Relaxed crystal structures

Ti3Re2Pt (P4/mmm), relaxed in r2SCAN:
{"group": "P4/mmm", "cell": {"a": 3.134, "c": 9.269}, "sites": [["Ti", "1a", 0, 0, 0], ["Ti", "2g", 0, 0, 0.3243], ["Re", "2h", 0.5, 0.5, 0.1695], ["Pt", "1d", 0.5, 0.5, 0.5]]}

Ti3Re2Sn (P4/mmm), relaxed in r2SCAN:
{"group": "P4/mmm", "cell": {"a": 3.23, "c": 9.305}, "sites": [["Ti", "1a", 0, 0, 0], ["Ti", "2g", 0, 0, 0.312], ["Re", "2h", 0.5, 0.5, 0.1663], ["Sn", "1d", 0.5, 0.5, 0.5]]}

HfTi3Sb2 (I4mm), relaxed in r2SCAN:
{"group": "I4mm", "cell": {"a": 3.938, "c": 15.126}, "sites": [["Hf", "2a", 0, 0, 0], ["Ti", "2a", 0, 0, 0.3524], ["Ti", "4b", 0, 0.5, 0.1778], ["Sb", "2a", 0, 0, 0.5418], ["Sb", "2a", 0, 0, 0.8122]]}

ZrTi3Sb2 (I4mm), relaxed in r2SCAN:
{"group": "I4mm", "cell": {"a": 3.945, "c": 15.272}, "sites": [["Zr", "2a", 0, 0, 0], ["Ti", "2a", 0, 0, 0.3535], ["Ti", "4b", 0, 0.5, 0.1798], ["Sb", "2a", 0, 0, 0.5447], ["Sb", "2a", 0, 0, 0.8125]]}

Ti3Tc2Zn (P4/mmm), relaxed in r2SCAN:
{"group": "P4/mmm", "cell": {"a": 3.141, "c": 9.172}, "sites": [["Ti", "1a", 0, 0, 0], ["Ti", "2g", 0, 0, 0.3223], ["Tc", "2h", 0.5, 0.5, 0.1714], ["Zn", "1d", 0.5, 0.5, 0.5]]}

Ti3Re2Ni (P4/mmm), relaxed in r2SCAN:
{"group": "P4/mmm", "cell": {"a": 3.099, "c": 9.066}, "sites": [["Ti", "1a", 0, 0, 0], ["Ti", "2g", 0, 0, 0.3347], ["Re", "2h", 0.5, 0.5, 0.1747], ["Ni", "1d", 0.5, 0.5, 0.5]]}
